Relaxed point defects in ZrSi (I41/amd)

Each is one defect in a periodic cell, named by the atoms that it adds and removes. Nearby atoms may have rearranged, and its site needn't be the most stable one. Unless it was free, the lattice is the bulk crystal's, which may come from another functional.

One Zr vacancy (Si36Zr35), relaxed in r2SCAN:
71
Lattice="11.2854 0 0 -5.6427 -5.6427 9.9643 0 -22.5708 19.9286" pbc="T T T"
Zr 1.886 -0.954 1.436
Zr 9.4 -0.954 1.436
Zr 5.643 -0.943 1.451
Zr 0 -2.838 3.543
Zr 3.757 -2.824 3.546
Zr 7.528 -2.824 3.546
Si 1.884 -4.702 4.207
Si 5.643 -4.702 4.202
Si 9.402 -4.702 4.207
Si 0 -4.702 5.764
Si 3.762 -4.702 5.763
Si 7.523 -4.702 5.763
Zr 1.871 -6.582 6.433
Zr 5.643 -6.586 6.424
Zr 9.414 -6.582 6.433
Zr 0 -8.455 8.517
Zr 3.765 -8.461 8.515
Zr 7.52 -8.461 8.515
Si 1.877 -10.345 9.183
Si 5.643 -10.345 9.186
Si 9.409 -10.345 9.183
Si -1.887 -6.579 9.194
Si 1.887 -6.579 9.194
Si 5.643 -6.574 9.188
Si -1.88 -8.464 10.746
Si 1.88 -8.464 10.746
Si 5.643 -8.46 10.755
Zr 0 -10.345 11.417
Zr 3.762 -10.345 11.412
Zr 7.523 -10.345 11.412
Zr -1.886 -12.223 13.511
Zr 1.886 -12.223 13.511
Zr 5.643 -12.209 13.507
Si 3.816 -14.185 14.146
Si 7.47 -14.185 14.146
Si 0 -14.094 14.168
Si -1.9 -14.098 15.704
Si 1.9 -14.098 15.704
Si 5.643 -14.128 15.718
Zr 0 -15.988 16.372
Zr 3.763 -15.988 16.387
Zr 7.523 -15.988 16.387
Zr -1.877 -17.872 18.479
Zr 1.877 -17.872 18.479
Zr 5.643 -17.878 18.482
Si 0 -19.759 19.152
Si 3.756 -19.754 19.158
Si 7.53 -19.754 19.158
Si 0 -21.63 20.745
Si 3.755 -21.63 20.73
Si 7.531 -21.63 20.73
Si -3.763 -17.868 20.71
Si 0 -17.872 20.72
Si 3.763 -17.868 20.71
Zr -1.886 -19.736 21.364
Zr 1.886 -19.736 21.364
Zr 5.643 -19.747 21.379
Zr -3.767 -21.63 23.478
Zr 3.767 -21.63 23.478
Si 5.643 -23.524 24.132
Si -1.827 -23.433 24.11
Si 1.827 -23.433 24.11
Si -3.743 -23.52 25.668
Si 0 -23.49 25.682
Si 3.743 -23.52 25.668
Zr -1.871 -25.394 26.362
Zr 1.871 -25.394 26.362
Zr 5.643 -25.39 26.353
Zr -3.767 -27.273 28.448
Zr 3.767 -27.273 28.448
Zr 0 -27.273 28.454

One Si vacancy (Si35Zr36), relaxed in r2SCAN:
71
Lattice="11.2854 0 0 -5.6427 -5.6427 9.9643 0 -22.5708 19.9286" pbc="T T T"
Zr 1.884 -0.956 1.443
Zr 9.402 -0.956 1.443
Zr 5.643 -0.928 1.435
Zr 0 -2.815 3.526
Zr 3.761 -2.82 3.527
Zr 7.525 -2.82 3.527
Si 1.88 -4.702 4.199
Si 5.643 -4.702 4.202
Si 9.405 -4.702 4.199
Si 0 -4.702 5.761
Si 3.766 -4.702 5.761
Si 7.52 -4.702 5.761
Zr 1.882 -6.58 6.432
Zr 5.643 -6.585 6.443
Zr 9.403 -6.58 6.432
Zr 0 -8.466 8.517
Zr 3.773 -8.458 8.519
Zr 7.512 -8.458 8.519
Si 1.885 -10.345 9.19
Si 5.643 -10.345 9.184
Si 9.401 -10.345 9.19
Si -1.88 -6.587 9.186
Si 1.88 -6.587 9.186
Si 5.643 -6.513 9.277
Si -1.887 -8.456 10.75
Si 1.887 -8.456 10.75
Si 5.643 -8.448 10.738
Zr 0 -10.345 11.409
Zr 3.768 -10.345 11.402
Zr 7.518 -10.345 11.402
Zr -1.882 -12.227 13.491
Zr 1.882 -12.227 13.491
Zr 5.643 -12.233 13.49
Si 0 -14.103 14.166
Si 3.762 -14.108 14.168
Si 7.523 -14.108 14.168
Si -1.882 -14.104 15.723
Si 1.882 -14.104 15.723
Si 5.643 -14.106 15.722
Zr 0 -15.988 16.394
Zr 3.764 -15.988 16.393
Zr 7.521 -15.988 16.393
Zr -1.87 -17.874 18.483
Zr 1.87 -17.874 18.483
Zr 5.643 -17.867 18.481
Si 0 -19.819 19.241
Si 3.763 -19.746 19.15
Si 7.523 -19.746 19.15
Si 3.712 -21.63 20.702
Si 7.574 -21.63 20.702
Si -3.756 -17.877 20.714
Si 0 -17.884 20.702
Si 3.756 -17.877 20.714
Zr 5.643 -19.762 21.363
Zr -1.884 -19.734 21.371
Zr 1.884 -19.734 21.371
Zr -3.761 -21.63 23.458
Zr 0 -21.63 23.487
Zr 3.761 -21.63 23.458
Si -1.881 -23.51 24.132
Si 1.881 -23.51 24.132
Si 5.643 -23.515 24.13
Si -3.761 -23.514 25.687
Si 0 -23.512 25.686
Si 3.761 -23.514 25.687
Zr -1.882 -25.395 26.361
Zr 1.882 -25.395 26.361
Zr 5.643 -25.391 26.371
Zr -3.754 -27.273 28.431
Zr 0 -27.273 28.446
Zr 3.754 -27.273 28.431
